Relaxed crystal structures

Nb2S (P4/nmm), relaxed in PBEsol:
{"group": "P4/nmm", "origin": 2, "cell": {"a": 3.312, "c": 9.043}, "sites": [["Nb", "2c", 0.25, 0.25, 0.0842], ["Nb", "2c", 0.25, 0.25, 0.7237], ["S", "2c", 0.25, 0.25, 0.3772]]}

TiNbS (P4/nmm), relaxed in r2SCAN:
{"group": "P4/nmm", "origin": 2, "cell": {"a": 3.311, "c": 9.402}, "sites": [["Nb", "2c", 0.25, 0.25, 0.0802], ["Ti", "2c", 0.25, 0.25, 0.7318], ["S", "2c", 0.25, 0.25, 0.3577]]}

TaNb2Bi (P4/nmm), relaxed in r2SCAN:
{"group": "P4/nmm", "origin": 2, "cell": {"a": 3.43, "c": 14.676}, "sites": [["Ta", "2c", 0.25, 0.25, 0.0552], ["Nb", "2c", 0.25, 0.25, 0.8375], ["Nb", "2c", 0.25, 0.25, 0.2629], ["Bi", "2c", 0.25, 0.25, 0.6156]]}

TaNb2Pb (P4/nmm), relaxed in r2SCAN:
{"group": "P4/nmm", "origin": 2, "cell": {"a": 3.365, "c": 14.941}, "sites": [["Ta", "2c", 0.25, 0.25, 0.0565], ["Nb", "2c", 0.25, 0.25, 0.8373], ["Nb", "2c", 0.25, 0.25, 0.2618], ["Pb", "2c", 0.25, 0.25, 0.6048]]}

TiNb3Se2 (C2/m), relaxed in r2SCAN:
{"group": "C2/m", "cell": {"a": 13.853, "b": 3.456, "c": 9.324, "beta": 94.5}, "sites": [["Nb", "4i", 0.0807, 0, 0.3922], ["Ti", "4i", 0.2085, 0, 0.125], ["Nb", "4i", 0.2589, 0, 0.6214], ["Nb", "4i", 0.4113, 0, 0.3556], ["Se", "4i", 0.1521, 0, 0.8568], ["Se", "4i", 0.4252, 0, 0.8221]]}

Nb4TlS2 (I4/mmm), relaxed in r2SCAN:
{"group": "I4/mmm", "cell": {"a": 3.336, "c": 24.76}, "sites": [["Tl", "2a", 0, 0, 0], ["Nb", "4e", 0, 0, 0.1498], ["Nb", "4e", 0, 0, 0.2808], ["S", "4e", 0, 0, 0.3894]]}

Nb6SnSe (Pmma), relaxed in r2SCAN:
{"group": "Pmma", "cell": {"a": 4.805, "b": 4.808, "c": 13.196}, "sites": [["Sn", "2e", 0.25, 0, 0.0732], ["Se", "2f", 0.25, 0.5, 0.8868], ["Nb", "2e", 0.25, 0, 0.8056], ["Nb", "2f", 0.25, 0.5, 0.1958], ["Nb", "2e", 0.25, 0, 0.3144], ["Nb", "2f", 0.25, 0.5, 0.6782], ["Nb", "2e", 0.25, 0, 0.5612], ["Nb", "2f", 0.25, 0.5, 0.4369]]}

Ta2Nb2BiSe (Pmma), relaxed in r2SCAN:
{"group": "Pmma", "cell": {"a": 4.842, "b": 4.824, "c": 11.115}, "sites": [["Bi", "2e", 0.25, 0, 0.131], ["Se", "2f", 0.25, 0.5, 0.8132], ["Nb", "2e", 0.25, 0, 0.7149], ["Nb", "2f", 0.25, 0.5, 0.2839], ["Ta", "2e", 0.25, 0, 0.4274], ["Ta", "2f", 0.25, 0.5, 0.5663]]}

Ta2Nb2PbSe (Pmma), relaxed in r2SCAN:
{"group": "Pmma", "cell": {"a": 4.842, "b": 4.821, "c": 10.487}, "sites": [["Pb", "2e", 0.25, 0, 0.1039], ["Se", "2f", 0.25, 0.5, 0.8296], ["Nb", "2e", 0.25, 0, 0.7259], ["Nb", "2f", 0.25, 0.5, 0.2711], ["Ta", "2e", 0.25, 0, 0.4216], ["Ta", "2f", 0.25, 0.5, 0.5696]]}

TiNb2WSe2 (C2/m), relaxed in r2SCAN:
{"group": "C2/m", "cell": {"a": 13.826, "b": 3.389, "c": 9.244, "beta": 93.28}, "sites": [["W", "4i", 0.0828, 0, 0.3997], ["Ti", "4i", 0.2111, 0, 0.1301], ["Nb", "4i", 0.2599, 0, 0.6209], ["Nb", "4i", 0.4183, 0, 0.3559], ["Se", "4i", 0.1498, 0, 0.8615], ["Se", "4i", 0.4261, 0, 0.8153]]}

Ti2Nb3S4 (C2/m), relaxed in PBEsol:
{"group": "I2/m", "cell": {"a": 9.475, "b": 3.311, "c": 9.427, "beta": 89.52}, "sites": [["Nb", "2a", 0, 0, 0], ["Nb", "4i", 0.3002, 0, 0.3726], ["Ti", "4i", 0.6267, 0, 0.3023], ["S", "4i", 0.0552, 0, 0.2729], ["S", "4i", 0.7314, 0, 0.0656]]}

TiNb4S4 (C2/m), relaxed in r2SCAN:
{"group": "C2/m", "cell": {"a": 13.576, "b": 3.349, "c": 13.567, "beta": 89.53}, "sites": [["Ti", "4i", 0.7137, 0, 0.9141], ["Nb", "4i", 0.2496, 0, 0.7512], ["Nb", "4i", 0.7861, 0, 0.5874], ["Nb", "4i", 0.5863, 0, 0.7161], ["Nb", "4i", 0.9131, 0, 0.7868], ["S", "4i", 0.4175, 0, 0.6441], ["S", "4i", 0.0857, 0, 0.8598], ["S", "4i", 0.1431, 0, 0.5835], ["S", "4i", 0.3494, 0, 0.9169]]}

Nb4VS4 (C2/m), relaxed in PBEsol:
{"group": "C2/m", "cell": {"a": 13.458, "b": 3.26, "c": 13.286, "beta": 90.47}, "sites": [["V", "4i", 0.7145, 0, 0.915], ["Nb", "4i", 0.2524, 0, 0.7562], ["Nb", "4i", 0.7904, 0, 0.5884], ["Nb", "4i", 0.5896, 0, 0.7171], ["Nb", "4i", 0.9172, 0, 0.7989], ["S", "4i", 0.419, 0, 0.6492], ["S", "4i", 0.0909, 0, 0.8658], ["S", "4i", 0.1439, 0, 0.5843], ["S", "4i", 0.3508, 0, 0.9253]]}

Nb4VS4 (C2/m), relaxed in r2SCAN:
{"group": "C2/m", "cell": {"a": 13.524, "b": 3.349, "c": 13.512, "beta": 89.38}, "sites": [["V", "4i", 0.7109, 0, 0.9135], ["Nb", "4i", 0.2485, 0, 0.7529], ["Nb", "4i", 0.7866, 0, 0.5881], ["Nb", "4i", 0.5854, 0, 0.7175], ["Nb", "4i", 0.9115, 0, 0.7905], ["S", "4i", 0.4167, 0, 0.6453], ["S", "4i", 0.0853, 0, 0.8621], ["S", "4i", 0.1429, 0, 0.5841], ["S", "4i", 0.3472, 0, 0.9197]]}

TiNb4S4 (Cm), relaxed in r2SCAN:
{"group": "Im", "cell": {"a": 9.613, "b": 3.351, "c": 9.574, "beta": 89.97}, "sites": [["Nb", "2a", 0, 0, 0], ["Nb", "2a", 0.3017, 0, 0.3735], ["Nb", "2a", 0.6995, 0, 0.6288], ["Ti", "2a", 0.6295, 0, 0.299], ["Nb", "2a", 0.3736, 0, 0.697], ["S", "2a", 0.0605, 0, 0.2759], ["S", "2a", 0.9443, 0, 0.7296], ["S", "2a", 0.7243, 0, 0.0643], ["S", "2a", 0.2659, 0, 0.9374]]}

TiNb4S4 (R-3m), relaxed in r2SCAN:
{"group": "R-3m", "cell": {"a": 3.251, "c": 46.662}, "sites": [["Ti", "3a", 0, 0, 0], ["Nb", "6c", 0, 0, 0.0701], ["Nb", "6c", 0, 0, 0.1416], ["S", "6c", 0, 0, 0.3674], ["S", "6c", 0, 0, 0.4397]]}

TiNb4S4 (P-1), relaxed in r2SCAN:
{"group": "P-1", "cell": {"a": 6.993, "b": 6.708, "c": 6.978, "alpha": 76.13, "beta": 86.88, "gamma": 76.15}, "sites": [["Nb", "1a", 0, 0, 0], ["Nb", "1c", 0, 0.5, 0], ["Ti", "2i", 0.929, 0.3447, 0.6741], ["Nb", "2i", 0.9292, 0.8533, 0.6729], ["Nb", "2i", 0.3279, 0.1834, 0.9312], ["Nb", "2i", 0.3269, 0.688, 0.9269], ["S", "2i", 0.3331, 0.8596, 0.2163], ["S", "2i", 0.3293, 0.3667, 0.2143], ["S", "2i", 0.7889, 0.9673, 0.3318], ["S", "2i", 0.7968, 0.4707, 0.3351]]}
